Relaxed surfaces of Li9Ta11N16 (R-3m)

Miller indices refer to the conventional cell with roughly a = 6.0 Å, c = 32.9 Å. A slab's termination, or an adsorbate's site, needn't be the most stable one. Unless it was free, the lattice is the bulk crystal's, which may come from another functional.

A (0001) slab (9 Li, 16 N and 11 Ta atoms), relaxed in r2SCAN:
36
Lattice="6.0815 0 0 -3.0407 5.2667 0 0 0 24.3203" pbc="T T F"
Li 0 0 7.377
Li 3.041 0.01 7.382
Li 1.529 2.629 7.382
Li 4.553 2.629 7.382
N 0 1.747 8.306
N 3.041 1.756 8.313
N -1.528 4.393 8.306
N 1.528 4.393 8.306
Ta 0 3.511 9.547
Ta 1.512 0.873 9.576
Ta 4.57 0.873 9.576
Ta 3.041 3.521 9.576
N 0 1.759 10.948
N 3.041 1.756 10.942
N -1.517 4.387 10.948
N 1.517 4.387 10.948
Li 0 0 12.16
Ta 3.041 0 12.16
Ta -1.52 2.633 12.16
Ta 1.52 2.633 12.16
N 1.523 0.879 13.372
N 4.558 0.879 13.372
N 0 3.511 13.378
N 3.041 3.508 13.372
Ta 0 1.746 14.744
Ta -1.529 4.394 14.744
Ta 1.529 4.394 14.744
Ta 3.041 1.756 14.773
N 1.513 0.874 16.015
N 4.569 0.874 16.015
N 0 3.511 16.008
N 3.041 3.52 16.015
Li 0 0 16.944
Li -1.512 2.638 16.938
Li 1.512 2.638 16.938
Li 0 5.257 16.938

A (0001) slab with H added as an adsorbate (1 H, 9 Li, 16 N and 11 Ta atoms), relaxed in r2SCAN with the first 20 atoms held:
37
Lattice="6.0815 0 0 -3.0407 5.2667 0 0 0 24.3203" pbc="T T F"
Li 0 0 6.127
Li 3.041 0.01 6.132
Li 1.529 2.629 6.132
Li 4.553 2.629 6.132
N 0 1.747 7.056
N 3.041 1.756 7.063
N -1.528 4.393 7.056
N 1.528 4.393 7.056
Ta 1.512 0.873 8.326
Ta 4.57 0.873 8.326
Ta 0 3.511 8.297
Ta 3.041 3.521 8.326
N 0 1.759 9.698
N 3.041 1.756 9.692
N -1.517 4.387 9.698
N 1.517 4.387 9.698
Li 0 0 10.91
Ta 3.041 0 10.91
Ta -1.52 2.633 10.91
Ta 1.52 2.633 10.91
N 1.527 0.877 12.111
N 4.554 0.877 12.111
N 0 3.516 12.114
N 3.041 3.505 12.121
Ta 0 1.743 13.474
Ta 3.041 1.764 13.549
Ta -1.539 4.39 13.506
Ta 1.539 4.39 13.506
N 1.524 0.867 14.709
N 4.558 0.867 14.709
N 0 3.519 14.705
N 3.041 3.52 14.745
Li 0 5.247 15.705
Li 0 0.2 15.862
Li -1.329 2.529 15.862
Li 1.329 2.529 15.862
H 0 1.742 17.058

A (0001) slab with H added as an adsorbate (1 H, 9 Li, 16 N and 11 Ta atoms), relaxed in r2SCAN with the first 20 atoms held:
37
Lattice="6.0815 0 0 -3.0407 5.2667 0 0 0 24.3203" pbc="T T F"
Li 0 0 6.127
Li 3.041 0.01 6.132
Li 1.529 2.629 6.132
Li 4.553 2.629 6.132
N 0 1.747 7.056
N 3.041 1.756 7.063
N -1.528 4.393 7.056
N 1.528 4.393 7.056
Ta 1.512 0.873 8.326
Ta 4.57 0.873 8.326
Ta 0 3.511 8.297
Ta 3.041 3.521 8.326
N 0 1.759 9.698
N 3.041 1.756 9.692
N -1.517 4.387 9.698
N 1.517 4.387 9.698
Li 0 0 10.91
Ta 3.041 0 10.91
Ta -1.52 2.633 10.91
Ta 1.52 2.633 10.91
N 1.527 0.881 12.125
N 4.555 0.881 12.125
N 0 3.511 12.088
N 3.041 3.504 12.125
Ta 0 1.743 13.489
Ta -1.531 4.395 13.489
Ta 1.532 4.395 13.489
Ta 3.041 1.756 13.576
N 0 3.511 14.615
N 1.511 0.872 14.755
N 4.571 0.872 14.755
N 3.041 3.522 14.755
Li 0 0 15.732
Li -1.369 2.721 15.857
Li 1.369 2.721 15.857
Li 0 5.092 15.857
H -0.001 3.512 17.14

A (0001) slab with H added as an adsorbate (1 H, 9 Li, 16 N and 11 Ta atoms), relaxed in r2SCAN with the first 20 atoms held:
37
Lattice="6.0815 0 0 -3.0407 5.2667 0 0 0 24.3203" pbc="T T F"
Li 0 0 6.127
Li 3.041 0.01 6.132
Li 1.529 2.629 6.132
Li 4.553 2.629 6.132
N 0 1.747 7.056
N 3.041 1.756 7.063
N -1.528 4.393 7.056
N 1.528 4.393 7.056
Ta 1.512 0.873 8.326
Ta 4.57 0.873 8.326
Ta 0 3.511 8.297
Ta 3.041 3.521 8.326
N 0 1.759 9.698
N 3.041 1.756 9.692
N -1.517 4.387 9.698
N 1.517 4.387 9.698
Li 0 0 10.91
Ta 3.041 0 10.91
Ta -1.52 2.633 10.91
Ta 1.52 2.633 10.91
N 4.56 0.888 12.146
N 3.049 3.505 12.146
N 1.535 0.886 12.181
N 0 3.511 12.154
Ta -0.018 1.761 13.521
Ta 3.069 1.772 13.549
Ta -1.525 4.371 13.521
Ta 1.534 4.397 13.498
N 1.521 0.878 14.85
N 4.575 0.879 14.794
N 0.002 3.513 14.784
N 3.048 3.522 14.794
Li -1.507 2.641 15.747
Li 1.519 2.798 15.727
Li 0.142 5.184 15.727
Li 2.903 5.187 15.74
H 1.512 0.873 15.897
